Relaxed crystal structures

YFe2O5 (P21/c), relaxed in r2SCAN+U:
{"group": "P2_1/a", "cell": {"a": 7.332, "b": 8.449, "c": 5.811, "beta": 91.89}, "sites": [["Y", "4e", 0.1348, 0.1675, -0.0019], ["Fe", "4e", -0.0029, 0.5003, 0.2522], ["Fe", "4e", 0.3923, 0.3527, 0.4949], ["O", "4e", 0, 0.0008, 0.2682], ["O", "4e", 0.1681, 0.4395, 0.9788], ["O", "4e", 0.1525, 0.4234, 0.4838], ["O", "4e", 0.3965, 0.2031, 0.2339], ["O", "4e", 0.3936, 0.2002, 0.7544]]}

LuFe2O5 (P21/c), relaxed in r2SCAN+U:
{"group": "P2_1/a", "cell": {"a": 7.216, "b": 8.367, "c": 5.799, "beta": 91.85}, "sites": [["Lu", "4e", 0.1325, 0.1659, 0.9975], ["Fe", "4e", 0.9966, 0.5003, 0.2503], ["Fe", "4e", 0.3936, 0.3504, 0.4949], ["O", "4e", 0.0001, 0.0009, 0.2653], ["O", "4e", 0.1702, 0.4363, 0.9799], ["O", "4e", 0.1499, 0.419, 0.4843], ["O", "4e", 0.391, 0.2029, 0.2294], ["O", "4e", 0.388, 0.1997, 0.7578]]}

YFe2O5 (Cmc21), relaxed in r2SCAN+U:
{"group": "Cmc2_1", "cell": {"a": 3.838, "b": 9.936, "c": 10.937}, "sites": [["Y", "4a", 0, 0.1916, 0.25], ["Fe", "4a", 0, 0.1273, 0.5429], ["Fe", "4a", 0, 0.1497, 0.9461], ["O", "4a", 0, 0.7841, 0.2736], ["O", "4a", 0, 0.0351, 0.108], ["O", "4a", 0, 0.0356, 0.3944], ["O", "4a", 0, 0.3163, 0.0677], ["O", "4a", 0, 0.2928, 0.4552]]}
